Relaxed crystal structures

Cu2HgGeTe2Se2 (C2), relaxed in HSEsol:
{"group": "C2", "cell": {"a": 12.8, "b": 5.925, "c": 5.912, "beta": 116.56}, "sites": [["Cu", "4c", 0.25, 0, 0.2786], ["Hg", "2a", 0, 0.5028, 0], ["Ge", "2b", 0, 0.0293, 0.5], ["Te", "4c", 0.1401, 0.7777, 0.8683], ["Se", "4c", 0.1311, 0.2419, 0.3952]]}

Sc2GeTe4 (C2/m), relaxed in PBEsol:
{"group": "C2/m", "cell": {"a": 15.295, "b": 4.094, "c": 7.121, "beta": 116.12}, "sites": [["Sc", "4i", 0.258, 0, 0.2779], ["Ge", "2a", 0, 0, 0], ["Te", "4i", 0.1199, 0, 0.4574], ["Te", "4i", 0.3656, 0, 0.0265]]}
